Triclinic Fr5BrClI3 from first principles

Fr5BrClI3 was built from Fr5Br2I3 (C2/m; itself a constructed crystal) by replacing 50% of the Br by Cl in an ordered pattern, then rearranging the Br and I atoms into a pattern of space group P1.

How was it computed?
VASP relaxed the cell in r2SCAN, with PBE PAW potentials (Cl, Br, I, Fr_sv), a 450 eV cutoff, Gaussian smearing of 0.02 eV. That geometry also served for the hybrid HSE06 (VASP).

Computing times, on virtual CPUs of a shared Intel Xeon server
Method | k-points | One run
r2SCAN (VASP) | 3×2×2 | 8.4 min on 16 CPUs
r2SCANh (VASP) | 2×1×1 | 3.7 min on 8 CPUs
HSE06 (VASP) | 2×1×1 | 4.4 min on 8 CPUs
One run is the wall time to compute the 20-atom cell from scratch, at fixed geometry with those k-points, plus any analysis of its bands, orbitals and charges, which differs between methods.

Spin-orbit coupling is left out of the properties listed below, though the crystal holds I. The formation energy's elemental references include the Br2 molecule and the I2 molecule.

Where are the atoms?
The crystal is triclinic, P-1 (No. 2), with a = 9.378 Å, b = 10.868 Å, c = 12.129 Å, α = 102.9°, β = 97.3°, γ = 106.8°. Its sites are Cl 2i (0.007, 1/4, 0.0013); Br 2i (0.422, 0.0554, 0.8061); I 2i (0.576, 0.4402, 0.1878), 2i (0.181, 0.6479, 0.4029), 2i (0.192, 0.1457, 0.3980); Fr 2i (0.277, 0.0804, 0.0828), 2i (0.269, 0.6007, 0.0956), 2i (0.122, 0.2028, 0.7220), 2i (0.885, 0.2835, 0.2780), 1f (1/2, 0, 1/2), 1h (1/2, 1/2, 1/2).

What is known of its stability?
At 0 K, the machine-learned potential PET-MAD-S 1.6 finds no imaginary vibration at the zone centre.

What does the calculation predict?
Method | Band gap (eV) | Formation energy (eV/atom) | Volume per atom (Å³) | Harmonic-mean electron mass (m_e)
r2SCAN | 4.03 | −1.924 | 56.44 | 0.338
HSE06 | 4.48 | n/a | n/a | n/a

In r2SCAN the gap is direct in this ordered cell; the valence edge is mainly I p; the conduction edge is mainly Fr s and I s.